Relaxed crystal structures

Ca3Ta6O11 (P-3m1), relaxed in r2SCAN+rVV10:
{"group": "P-3m1", "cell": {"a": 6.149, "c": 7.969}, "sites": [["Ca", "1a", 0, 0, 0], ["Ca", "2d", "1/3", "2/3", 0.0688], ["Ta", "6i", 0.1526, 0.8474, 0.6401], ["O", "2d", "1/3", "2/3", 0.7835], ["O", "3f", 0.5, 0, 0.5], ["O", "6i", 0.1523, 0.8477, 0.1971]]}

Mg3Ta6O11 (P-3m1), relaxed in r2SCAN+rVV10:
{"group": "P-3m1", "cell": {"a": 6.028, "c": 7.449}, "sites": [["Mg", "1a", 0, 0, 0], ["Mg", "2d", "1/3", "2/3", 0.0743], ["Ta", "6i", 0.1533, 0.8467, 0.6521], ["O", "2d", "1/3", "2/3", 0.8094], ["O", "3f", 0.5, 0, 0.5], ["O", "6i", 0.1565, 0.8435, 0.1721]]}

Sr3Nb6O11 (P-3m1), relaxed in r2SCAN+rVV10:
{"group": "P-3m1", "cell": {"a": 6.224, "c": 8.289}, "sites": [["Sr", "1a", 0, 0, 0], ["Sr", "2d", "1/3", "2/3", 0.071], ["Nb", "6i", 0.1537, 0.8463, 0.6344], ["O", "2d", "1/3", "2/3", 0.7754], ["O", "3f", 0.5, 0, 0.5], ["O", "6i", 0.1497, 0.8503, 0.2122]]}

Ca3Nb6O11 (P-3m1), relaxed in r2SCAN+rVV10:
{"group": "P-3m1", "cell": {"a": 6.165, "c": 7.958}, "sites": [["Ca", "1a", 0, 0, 0], ["Ca", "2d", "1/3", "2/3", 0.072], ["Nb", "6i", 0.1539, 0.8461, 0.641], ["O", "2d", "1/3", "2/3", 0.7877], ["O", "3f", 0.5, 0, 0.5], ["O", "6i", 0.1515, 0.8485, 0.198]]}

Cd3Nb6O11 (P-3m1), relaxed in r2SCAN+rVV10:
{"group": "P-3m1", "cell": {"a": 6.111, "c": 7.945}, "sites": [["Cd", "1a", 0, 0, 0], ["Cd", "2d", "1/3", "2/3", 0.059], ["Nb", "6i", 0.1546, 0.8454, 0.6421], ["O", "2d", "1/3", "2/3", 0.7872], ["O", "3f", 0.5, 0, 0.5], ["O", "6i", 0.1551, 0.8449, 0.1993]]}

Cd3Ta6O11 (P-3m1), relaxed in r2SCAN+rVV10:
{"group": "P-3m1", "cell": {"a": 6.096, "c": 7.969}, "sites": [["Cd", "1a", 0, 0, 0], ["Cd", "2d", "1/3", "2/3", 0.0562], ["Ta", "6i", 0.1536, 0.8464, 0.641], ["O", "2d", "1/3", "2/3", 0.7827], ["O", "3f", 0.5, 0, 0.5], ["O", "6i", 0.1555, 0.8445, 0.1993]]}
